Relaxed structures from a DFT study of CH3CCH adsorbed on N-terminated ε-TaN(10-11)

They can include metastable forms and reference structures, such as a clean host or a free molecule. Learned potentials proposed many of the starting structures, and made any amorphous part.

A slab (C3H4N48Ta48), relaxed in rev-vdW-DF2 with the first 56 atoms held:
103
Lattice="10.7408 0 0 0 10.4199 0 0 0 25" pbc="T T F"
N 3.712 1.023 6
N 9.083 3.628 6
N 3.712 6.233 6
N 9.083 8.838 6
Ta 5.541 0 6.553
Ta 0.17 2.605 6.553
Ta 5.541 5.21 6.553
Ta 0.17 7.815 6.553
Ta 2.224 0 6.961
N 7.594 0.559 6.961
Ta 7.594 2.605 6.961
N 2.224 3.164 6.961
Ta 2.224 5.21 6.961
N 7.594 5.769 6.961
Ta 7.594 7.815 6.961
N 2.224 8.374 6.961
Ta 9.648 0 7.369
Ta 4.277 2.605 7.369
Ta 9.648 5.21 7.369
Ta 4.277 7.815 7.369
N 0.735 1.023 7.922
N 6.106 3.628 7.922
N 0.735 6.233 7.922
N 6.106 8.838 7.922
N 5.292 1.023 8.447
N 10.662 3.628 8.447
N 5.292 6.233 8.447
N 10.662 8.838 8.447
Ta 7.12 0 9
Ta 1.75 2.605 9
Ta 7.12 5.21 9
Ta 1.75 7.815 9
Ta 3.803 0 9.408
N 9.174 0.559 9.408
Ta 9.174 2.605 9.408
N 3.803 3.164 9.408
Ta 3.803 5.21 9.408
N 9.174 5.769 9.408
Ta 9.174 7.815 9.408
N 3.803 8.374 9.408
Ta 0.486 0 9.816
Ta 5.857 2.605 9.816
Ta 0.486 5.21 9.816
Ta 5.857 7.815 9.816
N 2.315 1.023 10.369
N 7.685 3.628 10.369
N 2.315 6.233 10.369
N 7.685 8.838 10.369
N 6.872 1.023 10.894
N 1.501 3.628 10.894
N 6.872 6.233 10.894
N 1.501 8.838 10.894
Ta 8.7 0 11.447
Ta 3.33 2.605 11.447
Ta 8.7 5.21 11.447
Ta 3.33 7.815 11.447
Ta 5.383 0 11.842
Ta 0.03 2.576 11.846
N 0.012 0.536 11.858
N 5.385 3.17 11.864
Ta 5.389 5.209 11.858
N 0.005 5.762 11.865
Ta 0.008 7.805 11.862
N 5.382 8.379 11.851
Ta 7.439 2.605 12.276
Ta 2.06 5.205 12.274
Ta 7.435 7.832 12.265
Ta 2.066 10.409 12.258
N 3.898 1.029 12.795
N 9.298 3.608 12.807
N 3.905 6.235 12.8
N 9.247 8.853 12.795
N 8.422 1.003 13.329
N 3.053 3.608 13.334
N 8.419 6.213 13.301
N 3.042 8.815 13.329
Ta 4.985 2.656 13.942
Ta 4.982 7.841 13.94
Ta 10.345 10.376 13.93
Ta 10.32 5.176 13.962
Ta 1.523 2.551 14.242
Ta 6.841 0.032 14.252
N 1.625 0.536 14.313
N 1.626 5.799 14.33
Ta 1.487 7.81 14.265
N 6.955 8.471 14.258
N 7.035 3.206 14.361
Ta 6.948 5.257 14.414
Ta 3.72 0.04 14.589
Ta 9.099 2.587 14.605
Ta 3.744 5.256 14.607
Ta 9.025 7.715 14.658
N 0.049 3.479 15.135
N 5.35 0.998 15.162
N 5.327 6.235 15.184
N 10.723 8.724 15.159
C 9.127 5.642 15.801
C 8.025 6.481 16.089
H 9.646 5.132 16.628
C 7.36 6.652 17.429
H 6.569 7.414 17.378
H 6.893 5.721 17.794
H 8.1 6.967 18.185

A slab (C3H4N48Ta48), relaxed in rev-vdW-DF2 with the first 56 atoms held:
103
Lattice="10.7408 0 0 0 10.4199 0 0 0 25" pbc="T T F"
N 3.712 1.023 6
N 9.083 3.628 6
N 3.712 6.233 6
N 9.083 8.838 6
Ta 5.541 0 6.553
Ta 0.17 2.605 6.553
Ta 5.541 5.21 6.553
Ta 0.17 7.815 6.553
Ta 2.224 0 6.961
N 7.594 0.559 6.961
Ta 7.594 2.605 6.961
N 2.224 3.164 6.961
Ta 2.224 5.21 6.961
N 7.594 5.769 6.961
Ta 7.594 7.815 6.961
N 2.224 8.374 6.961
Ta 9.648 0 7.369
Ta 4.277 2.605 7.369
Ta 9.648 5.21 7.369
Ta 4.277 7.815 7.369
N 0.735 1.023 7.922
N 6.106 3.628 7.922
N 0.735 6.233 7.922
N 6.106 8.838 7.922
N 5.292 1.023 8.447
N 10.662 3.628 8.447
N 5.292 6.233 8.447
N 10.662 8.838 8.447
Ta 7.12 0 9
Ta 1.75 2.605 9
Ta 7.12 5.21 9
Ta 1.75 7.815 9
Ta 3.803 0 9.408
N 9.174 0.559 9.408
Ta 9.174 2.605 9.408
N 3.803 3.164 9.408
Ta 3.803 5.21 9.408
N 9.174 5.769 9.408
Ta 9.174 7.815 9.408
N 3.803 8.374 9.408
Ta 0.486 0 9.816
Ta 5.857 2.605 9.816
Ta 0.486 5.21 9.816
Ta 5.857 7.815 9.816
N 2.315 1.023 10.369
N 7.685 3.628 10.369
N 2.315 6.233 10.369
N 7.685 8.838 10.369
N 6.872 1.023 10.894
N 1.501 3.628 10.894
N 6.872 6.233 10.894
N 1.501 8.838 10.894
Ta 8.7 0 11.447
Ta 3.33 2.605 11.447
Ta 8.7 5.21 11.447
Ta 3.33 7.815 11.447
Ta 5.393 5.189 11.839
Ta -0.001 7.81 11.828
N 0.016 0.555 11.86
Ta 0.019 2.595 11.85
N 5.383 3.15 11.852
N 0.009 5.769 11.852
N 5.371 8.364 11.867
Ta 5.388 10.408 11.862
Ta 2.072 0.012 12.273
Ta 7.439 2.597 12.257
Ta 2.068 5.202 12.263
Ta 7.423 7.816 12.276
N 3.9 1.035 12.78
N 9.27 3.625 12.791
N 3.918 6.216 12.807
N 9.276 8.836 12.794
N 8.421 1 13.329
N 3.054 3.617 13.342
N 8.411 6.216 13.328
N 3.049 8.836 13.357
Ta 10.366 0.008 13.942
Ta 4.972 2.592 13.922
Ta 10.327 5.236 13.926
Ta 4.948 7.785 13.969
Ta 6.886 5.167 14.24
Ta 6.871 0.009 14.26
N 1.623 0.622 14.322
Ta 1.485 2.631 14.271
N 7.001 3.154 14.311
N 1.604 5.764 14.295
Ta 1.536 7.771 14.333
N 7.001 8.416 14.326
Ta 9.09 2.636 14.593
Ta 3.702 5.229 14.631
Ta 9.115 7.855 14.602
Ta 3.656 0.008 14.667
N 5.379 0.969 15.133
N 5.434 6.115 15.131
N 10.727 3.593 15.164
N 0.002 8.794 15.175
C 3.187 7.747 15.802
C 4.213 8.757 15.881
H 2.875 5.658 16.626
H 4.951 8.71 16.696
C 3.11 6.735 16.928
H 4.021 6.704 17.543
H 2.233 6.927 17.571

A slab (C3H4N48Ta48), relaxed in rev-vdW-DF2 with the first 56 atoms held:
103
Lattice="10.7408 0 0 0 10.4199 0 0 0 25" pbc="T T F"
N 3.712 1.023 6
N 9.083 3.628 6
N 3.712 6.233 6
N 9.083 8.838 6
Ta 5.541 0 6.553
Ta 0.17 2.605 6.553
Ta 5.541 5.21 6.553
Ta 0.17 7.815 6.553
Ta 2.224 0 6.961
N 7.594 0.559 6.961
Ta 7.594 2.605 6.961
N 2.224 3.164 6.961
Ta 2.224 5.21 6.961
N 7.594 5.769 6.961
Ta 7.594 7.815 6.961
N 2.224 8.374 6.961
Ta 9.648 0 7.369
Ta 4.277 2.605 7.369
Ta 9.648 5.21 7.369
Ta 4.277 7.815 7.369
N 0.735 1.023 7.922
N 6.106 3.628 7.922
N 0.735 6.233 7.922
N 6.106 8.838 7.922
N 5.292 1.023 8.447
N 10.662 3.628 8.447
N 5.292 6.233 8.447
N 10.662 8.838 8.447
Ta 7.12 0 9
Ta 1.75 2.605 9
Ta 7.12 5.21 9
Ta 1.75 7.815 9
Ta 3.803 0 9.408
N 9.174 0.559 9.408
Ta 9.174 2.605 9.408
N 3.803 3.164 9.408
Ta 3.803 5.21 9.408
N 9.174 5.769 9.408
Ta 9.174 7.815 9.408
N 3.803 8.374 9.408
Ta 0.486 0 9.816
Ta 5.857 2.605 9.816
Ta 0.486 5.21 9.816
Ta 5.857 7.815 9.816
N 2.315 1.023 10.369
N 7.685 3.628 10.369
N 2.315 6.233 10.369
N 7.685 8.838 10.369
N 6.872 1.023 10.894
N 1.501 3.628 10.894
N 6.872 6.233 10.894
N 1.501 8.838 10.894
Ta 8.7 0 11.447
Ta 3.33 2.605 11.447
Ta 8.7 5.21 11.447
Ta 3.33 7.815 11.447
Ta 5.384 0 11.842
Ta 0.03 2.575 11.845
N 0.012 0.536 11.857
N 5.386 3.172 11.864
Ta 5.386 5.212 11.857
N 0.004 5.761 11.863
Ta 0.008 7.804 11.863
N 5.383 8.379 11.851
Ta 7.441 2.608 12.277
Ta 2.057 5.207 12.274
Ta 7.434 7.828 12.268
Ta 2.066 10.408 12.257
N 3.899 1.029 12.794
N 9.3 3.611 12.809
N 3.9 6.237 12.8
N 9.245 8.852 12.793
N 8.421 1.005 13.329
N 3.056 3.612 13.33
N 8.425 6.205 13.314
N 3.042 8.814 13.329
Ta 4.985 2.657 13.943
Ta 4.981 7.842 13.941
Ta 10.343 10.383 13.928
Ta 10.326 5.176 13.973
Ta 1.535 2.545 14.234
Ta 6.84 0.033 14.252
N 1.626 0.531 14.313
N 1.625 5.801 14.341
Ta 1.483 7.815 14.264
N 6.953 8.472 14.258
N 7.035 3.218 14.361
Ta 6.928 5.259 14.406
Ta 3.719 0.043 14.589
Ta 9.109 2.583 14.603
Ta 3.74 5.259 14.606
Ta 9.029 7.733 14.647
N 0.064 3.468 15.117
N 5.351 1 15.162
N 5.312 6.245 15.191
N 10.723 8.735 15.158
C 9.227 5.687 15.887
C 8.016 6.407 16.02
H 0.247 5.033 17.046
H 7.521 6.58 16.984
C 9.92 5.248 17.17
H 9.453 4.329 17.564
H 9.791 6.033 17.934

A slab (C3H4N48Ta48), relaxed in rev-vdW-DF2 with the first 56 atoms held:
103
Lattice="10.7408 0 0 0 10.4199 0 0 0 25" pbc="T T F"
N 3.712 1.023 6
N 9.083 3.628 6
N 3.712 6.233 6
N 9.083 8.838 6
Ta 5.541 0 6.553
Ta 0.17 2.605 6.553
Ta 5.541 5.21 6.553
Ta 0.17 7.815 6.553
Ta 2.224 0 6.961
N 7.594 0.559 6.961
Ta 7.594 2.605 6.961
N 2.224 3.164 6.961
Ta 2.224 5.21 6.961
N 7.594 5.769 6.961
Ta 7.594 7.815 6.961
N 2.224 8.374 6.961
Ta 9.648 0 7.369
Ta 4.277 2.605 7.369
Ta 9.648 5.21 7.369
Ta 4.277 7.815 7.369
N 0.735 1.023 7.922
N 6.106 3.628 7.922
N 0.735 6.233 7.922
N 6.106 8.838 7.922
N 5.292 1.023 8.447
N 10.662 3.628 8.447
N 5.292 6.233 8.447
N 10.662 8.838 8.447
Ta 7.12 0 9
Ta 1.75 2.605 9
Ta 7.12 5.21 9
Ta 1.75 7.815 9
Ta 3.803 0 9.408
N 9.174 0.559 9.408
Ta 9.174 2.605 9.408
N 3.803 3.164 9.408
Ta 3.803 5.21 9.408
N 9.174 5.769 9.408
Ta 9.174 7.815 9.408
N 3.803 8.374 9.408
Ta 0.486 0 9.816
Ta 5.857 2.605 9.816
Ta 0.486 5.21 9.816
Ta 5.857 7.815 9.816
N 2.315 1.023 10.369
N 7.685 3.628 10.369
N 2.315 6.233 10.369
N 7.685 8.838 10.369
N 6.872 1.023 10.894
N 1.501 3.628 10.894
N 6.872 6.233 10.894
N 1.501 8.838 10.894
Ta 8.7 0 11.447
Ta 3.33 2.605 11.447
Ta 8.7 5.21 11.447
Ta 3.33 7.815 11.447
Ta 0.021 2.586 11.844
Ta 5.381 5.206 11.844
Ta 5.387 10.411 11.846
N 0.013 0.546 11.851
N 5.38 3.167 11.856
N 0.006 5.759 11.863
Ta 0.017 7.802 11.862
N 5.384 8.371 11.86
Ta 7.429 2.604 12.268
Ta 2.054 5.207 12.279
Ta 7.44 7.825 12.274
Ta 2.068 10.417 12.258
N 3.903 1.026 12.792
N 9.275 3.608 12.803
N 3.906 6.232 12.799
N 9.263 8.847 12.788
N 8.415 1 13.325
N 3.039 3.605 13.334
N 8.447 6.227 13.322
N 3.039 8.819 13.329
Ta 4.974 2.643 13.932
Ta 4.984 7.832 13.945
Ta 10.345 10.407 13.924
Ta 10.3 5.186 13.97
Ta 6.848 0.017 14.262
N 1.634 0.577 14.308
Ta 1.495 2.584 14.255
N 7.008 3.177 14.332
N 1.63 5.799 14.322
Ta 1.496 7.819 14.26
N 6.966 8.437 14.31
Ta 6.94 5.219 14.371
Ta 3.719 0.038 14.592
Ta 9.084 2.59 14.597
Ta 3.748 5.25 14.605
Ta 9.025 7.791 14.656
N 0.016 8.799 15.121
N 5.355 0.987 15.162
N 0.009 3.518 15.16
N 5.358 6.206 15.183
C 8.525 5.6 15.848
C 9.793 6.228 15.906
H 8.181 5.132 16.799
H 0.774 6.936 17.028
C 10.711 6.186 17.101
H 0.435 5.192 17.21
H 10.149 6.404 18.026

A slab (C3H4N48Ta48), relaxed in rev-vdW-DF2 with the first 56 atoms held:
103
Lattice="10.7408 0 0 0 10.4199 0 0 0 25" pbc="T T F"
N 3.712 1.023 6
N 9.083 3.628 6
N 3.712 6.233 6
N 9.083 8.838 6
Ta 5.541 0 6.553
Ta 0.17 2.605 6.553
Ta 5.541 5.21 6.553
Ta 0.17 7.815 6.553
Ta 2.224 0 6.961
N 7.594 0.559 6.961
Ta 7.594 2.605 6.961
N 2.224 3.164 6.961
Ta 2.224 5.21 6.961
N 7.594 5.769 6.961
Ta 7.594 7.815 6.961
N 2.224 8.374 6.961
Ta 9.648 0 7.369
Ta 4.277 2.605 7.369
Ta 9.648 5.21 7.369
Ta 4.277 7.815 7.369
N 0.735 1.023 7.922
N 6.106 3.628 7.922
N 0.735 6.233 7.922
N 6.106 8.838 7.922
N 5.292 1.023 8.447
N 10.662 3.628 8.447
N 5.292 6.233 8.447
N 10.662 8.838 8.447
Ta 7.12 0 9
Ta 1.75 2.605 9
Ta 7.12 5.21 9
Ta 1.75 7.815 9
Ta 3.803 0 9.408
N 9.174 0.559 9.408
Ta 9.174 2.605 9.408
N 3.803 3.164 9.408
Ta 3.803 5.21 9.408
N 9.174 5.769 9.408
Ta 9.174 7.815 9.408
N 3.803 8.374 9.408
Ta 0.486 0 9.816
Ta 5.857 2.605 9.816
Ta 0.486 5.21 9.816
Ta 5.857 7.815 9.816
N 2.315 1.023 10.369
N 7.685 3.628 10.369
N 2.315 6.233 10.369
N 7.685 8.838 10.369
N 6.872 1.023 10.894
N 1.501 3.628 10.894
N 6.872 6.233 10.894
N 1.501 8.838 10.894
Ta 8.7 0 11.447
Ta 3.33 2.605 11.447
Ta 8.7 5.21 11.447
Ta 3.33 7.815 11.447
Ta 0.016 2.596 11.846
Ta 5.391 5.191 11.844
Ta 0.011 7.811 11.843
N 0.014 0.556 11.86
N 5.383 3.151 11.851
N 0.009 5.772 11.856
N 5.377 8.364 11.863
Ta 5.388 10.407 11.862
Ta 2.069 0.01 12.274
Ta 7.439 2.603 12.258
Ta 2.059 5.209 12.268
Ta 7.424 7.811 12.279
N 3.893 1.032 12.788
N 9.273 3.631 12.792
N 3.905 6.213 12.803
N 9.277 8.837 12.799
N 8.409 1.004 13.329
N 3.045 3.605 13.325
N 8.41 6.21 13.334
N 3.076 8.832 13.322
Ta 10.355 0.017 13.945
Ta 4.974 2.592 13.924
Ta 10.345 5.247 13.932
Ta 4.93 7.791 13.971
Ta 6.867 0.004 14.26
N 1.595 0.622 14.31
Ta 1.478 2.623 14.262
N 7.004 3.182 14.308
Ta 6.865 5.189 14.255
N 1.637 5.782 14.332
N 7.001 8.403 14.323
Ta 1.569 7.824 14.371
Ta 9.089 2.643 14.592
Ta 3.713 5.195 14.597
Ta 9.119 7.854 14.605
Ta 3.655 10.396 14.656
N 5.387 0.984 15.12
N 10.726 3.592 15.162
N 5.379 6.122 15.16
N 10.729 8.811 15.183
C 3.154 8.204 15.849
C 4.423 8.832 15.906
H 2.81 7.735 16.799
H 6.143 9.544 17.026
C 5.339 8.794 17.103
H 5.803 7.8 17.217
H 4.776 9.017 18.025
